Relaxed structures: KCN6O2

In KCN6O2, one C atom in 4 was replaced by B, Si or P. All runs used one cell of 40 atoms, in which the atoms and the lattice relaxed.

KCN6O2 (P-1), relaxed in PBEsol:
{"group": "P-1", "cell": {"a": 5.127, "b": 6.876, "c": 8.52, "alpha": 67.95, "beta": 86.48, "gamma": 71.5}, "sites": [["C", "2i", 0.4347, 0.9212, 0.0017], ["K", "2i", 0.0765, 0.2869, 0.3388], ["N", "2i", 0.1929, 0.6942, 0.0867], ["N", "2i", 0.2253, 0.8613, 0.2785], ["N", "2i", 0.2703, 0.7119, 0.9353], ["N", "2i", 0.295, 0.8243, 0.1322], ["N", "2i", 0.4221, 0.8487, 0.8791], ["N", "2i", 0.4442, 0.7697, 0.3899], ["O", "2i", 0.3246, 0.339, 0.6363], ["O", "2i", 0.3977, 0.806, 0.5242]]}

KCN6O2 (P-1), relaxed in r2SCAN:
{"group": "P-1", "cell": {"a": 5.147, "b": 6.848, "c": 8.453, "alpha": 67.6, "beta": 86.05, "gamma": 71.08}, "sites": [["C", "2i", 0.4343, 0.9217, 0.0012], ["K", "2i", 0.079, 0.2866, 0.3424], ["N", "2i", 0.1923, 0.6951, 0.0859], ["N", "2i", 0.2229, 0.8597, 0.2814], ["N", "2i", 0.2704, 0.7139, 0.9334], ["N", "2i", 0.2943, 0.8241, 0.1324], ["N", "2i", 0.4229, 0.8507, 0.8773], ["N", "2i", 0.4417, 0.7683, 0.3926], ["O", "2i", 0.327, 0.341, 0.6337], ["O", "2i", 0.3953, 0.8053, 0.5275]]}

B substituting for C in KCN6O2 (P-1), 1 in 4, spin-polarized, relaxed in HSE06:
40
Lattice="-2.9361 6.7514 -0.0535 -1.6739 -3.4634 8.0678 7.3204 6.742 -0.082" pbc="T T T"
C -0.833 6.238 -0.055
B 4.329 6.023 0.001
C 5.31 7.206 -0.049
N 1.558 8.779 0.416
N -0.84 2.192 0.469
N 4.8 11.812 0.542
N 2.499 4.794 0.613
N 0.532 8.065 0.881
N 5.537 8.127 0.873
N -1.691 6.053 0.962
N 3.376 5.683 1.097
N -1.9 6.806 2.086
N 3.063 6.235 2.248
K 3.423 9.922 2.542
K 1.17 3.074 2.695
O -0.134 5.664 2.887
O 5.197 5.836 2.874
N -1.005 6.52 3.014
N 4.161 6.462 3.025
O -1.425 2.977 3.844
O 3.816 3.06 3.83
O 3.983 7.278 3.92
O -1.103 7.21 4.042
N -1.474 3.622 4.904
N 3.73 3.681 4.907
O -2.363 4.443 5.124
O 2.866 4.539 5.088
K 1.382 7.055 5.312
K -0.673 0.304 5.38
N -0.509 3.328 5.757
N 4.626 3.335 5.811
N -0.665 4.02 6.929
N 2.263 1.681 7.043
N 4.432 4.041 6.973
N -2.798 1.902 7.069
N 0.179 4.984 7.277
N -2.162 -1.632 7.353
N 3.474 7.955 7.438
N 1.23 1.01 7.48
C -1.475 3.779 7.976

B substituting for C in KCN6O2 (P-1), 1 in 4, spin-polarized, relaxed in PBEsol:
40
Lattice="-2.897 6.5571 0.0106 -1.6818 -3.3024 7.8462 7.3702 6.6123 0.0022" pbc="T T T"
B 4.362 5.987 0.036
C -0.837 6.065 0.018
C 0.193 7.064 0.008
N -0.711 2.168 0.483
N 2.494 4.78 0.645
N 1.56 8.605 0.555
N 4.82 11.491 0.671
N 5.654 8.023 0.947
N -1.71 5.861 1.036
N 0.498 7.908 0.988
N 3.398 5.678 1.11
N -1.916 6.583 2.18
N 3.106 6.298 2.254
K 3.482 9.653 2.633
K 1.218 3.012 2.652
O -0.031 5.522 2.891
O 5.212 5.659 2.896
N -0.946 6.341 3.069
N 4.203 6.348 3.078
O 3.819 2.936 3.725
O -1.36 2.836 3.753
O 4.071 7.125 4.042
O -1.028 7.036 4.11
N -1.426 3.518 4.804
N 3.747 3.611 4.783
O -2.342 4.331 5.008
O 2.831 4.428 4.98
K -0.672 0.317 5.196
K 1.495 6.897 5.239
N -0.439 3.269 5.673
N 4.731 3.364 5.655
N -0.624 3.975 6.83
N 4.542 4.079 6.81
N 2.272 1.782 6.863
N -2.809 1.903 6.893
N -2.033 -1.503 7.135
N 0.227 4.944 7.202
N 1.254 1.114 7.305
N 3.5 7.818 7.326
C 3.706 3.817 7.849

B substituting for C in KCN6O2 (P-1), 1 in 4, spin-polarized, relaxed in r2SCAN:
40
Lattice="-2.8948 6.4979 0.0163 -1.6768 -3.2639 7.7598 7.4248 6.5791 0.0369" pbc="T T T"
C 5.438 7.073 0.047
B 4.403 5.947 0.057
N -0.712 2.144 0.513
N 2.518 4.764 0.637
N 1.579 8.54 0.587
N 4.88 11.411 0.688
N -1.705 5.811 1.027
N 0.507 7.847 1.007
N 5.697 7.966 0.997
N 3.425 5.634 1.129
N -1.917 6.525 2.183
N 3.128 6.227 2.285
K 1.261 3.006 2.687
K 3.547 9.602 2.668
O -0.023 5.472 2.879
O 5.252 5.633 2.901
N -0.94 6.285 3.061
N 4.24 6.311 3.088
O -1.338 2.818 3.693
O 3.874 2.934 3.694
O 4.11 7.088 4.045
O -1.013 6.979 4.101
N -1.402 3.504 4.738
N 3.806 3.604 4.754
O -2.325 4.308 4.94
O 2.877 4.402 4.962
K -0.666 0.319 5.124
K 1.52 6.849 5.174
N -0.408 3.268 5.599
N 4.803 3.37 5.61
N 2.328 1.801 6.782
N -2.791 1.905 6.802
N -0.603 3.967 6.766
N 4.606 4.073 6.78
N -2.022 -1.483 7.083
N 1.286 1.143 7.203
N 0.255 4.925 7.151
N 3.569 7.783 7.26
C -2.507 2.756 7.777
C -1.472 3.752 7.782

P substituting for C in KCN6O2 (P-1), 1 in 4, spin-polarized, relaxed in HSE06:
40
Lattice="-3.0121 6.7861 -0.0608 -1.7076 -3.4866 8.0068 7.5389 6.7881 -0.0673" pbc="T T T"
C 5.645 7.116 0.007
N -0.895 2.186 0.324
P 5.008 5.441 0.411
N 1.51 8.946 0.373
N 2.454 5.275 0.455
N -2.423 5.109 0.662
N 0.487 8.226 0.833
N 5.852 8.086 0.873
N -1.633 6.132 0.97
N 3.474 5.735 1.178
N -1.854 6.886 2.091
N 3.175 6.371 2.322
K 1.15 3.081 2.733
K 3.507 9.902 2.674
O 5.322 5.954 2.792
O -0.109 5.731 2.919
N -0.986 6.587 3.038
N 4.221 6.486 3.084
O -1.481 3.02 3.771
O 3.856 2.988 3.758
O 4.092 7.174 4.114
O -1.11 7.258 4.075
N -1.547 3.684 4.822
N 3.777 3.562 4.86
O -2.482 4.453 5.043
O 2.875 4.359 5.111
K -0.785 0.369 5.247
K 1.499 6.931 5.169
N 4.727 3.229 5.721
N -0.55 3.464 5.656
N -0.725 4.153 6.826
N 4.587 3.951 6.88
N 2.426 1.495 7.036
N -2.82 1.991 6.992
N 5.211 5.116 7.068
N 0.108 5.123 7.176
N 1.165 1.367 7.296
N 3.723 8.039 7.414
C -2.533 2.872 7.928
C -1.535 3.905 7.871

P substituting for C in KCN6O2 (P-1), 1 in 4, spin-polarized, relaxed in PBEsol:
40
Lattice="-2.9714 6.5959 -0.0193 -1.6684 -3.3343 7.8408 7.5012 6.6264 0.0227" pbc="T T T"
C 5.633 6.969 0.096
N -0.822 2.189 0.351
N 2.404 5.101 0.487
P 4.987 5.295 0.481
N 1.548 8.715 0.523
N -2.482 4.935 0.668
N 0.484 8.016 0.943
N -1.672 5.951 1.005
N 5.849 7.939 0.976
N 3.42 5.577 1.227
N -1.887 6.688 2.138
N 3.136 6.183 2.384
K 1.181 3.05 2.686
K 3.532 9.664 2.739
O 5.337 5.798 2.762
O -0.047 5.589 2.902
N 4.225 6.319 3.114
N -0.953 6.427 3.056
O -1.426 2.94 3.703
O 3.846 2.945 3.691
O -1.052 7.118 4.097
O 4.133 7.011 4.156
N 3.778 3.528 4.803
N -1.49 3.624 4.755
O -2.445 4.384 4.99
K -0.723 0.406 5.142
O 2.847 4.298 5.088
K 1.533 6.804 5.153
N 4.782 3.229 5.642
N -0.459 3.432 5.582
N -2.804 1.982 6.838
N 4.646 3.945 6.806
N -0.644 4.106 6.758
N 2.459 1.508 6.914
N 5.301 5.105 7.01
N 1.187 1.352 7.157
N 0.217 5.054 7.151
N 3.678 7.872 7.326
C -2.51 2.849 7.801
C -1.499 3.864 7.784

P substituting for C in KCN6O2 (P-1), 1 in 4, spin-polarized, relaxed in r2SCAN:
40
Lattice="-2.9569 6.5045 -0.0064 -1.6548 -3.2706 7.7287 7.6155 6.6027 0.1035" pbc="T T T"
C 5.731 6.942 0.147
N -0.778 2.138 0.366
P 5.05 5.276 0.484
N 2.486 5.095 0.59
N 1.573 8.608 0.566
N -2.47 4.853 0.686
N -1.66 5.865 1.026
N 0.491 7.924 0.97
N 5.963 7.883 1.046
N 3.534 5.569 1.296
N -1.871 6.589 2.177
N 3.266 6.216 2.447
K 1.268 3.053 2.688
K 3.655 9.574 2.8
O 0.022 5.539 2.879
O 5.43 5.723 2.903
N -0.899 6.351 3.06
N 4.344 6.302 3.2
O -1.374 2.92 3.618
O 3.932 2.944 3.672
O -0.979 7.039 4.102
O 4.25 7.022 4.223
N -1.441 3.601 4.668
N 3.885 3.54 4.775
O -2.396 4.361 4.897
K -0.687 0.407 5.032
O 2.954 4.302 5.071
K 1.618 6.758 5.086
N -0.417 3.405 5.499
N 4.913 3.259 5.589
N -2.793 1.984 6.74
N -0.611 4.079 6.682
N 2.495 1.574 6.837
N 4.787 3.971 6.765
N 5.477 5.106 6.996
N 1.231 1.419 7.132
N 0.263 5.008 7.088
N 3.805 7.843 7.31
C -2.496 2.84 7.706
C -1.477 3.847 7.696
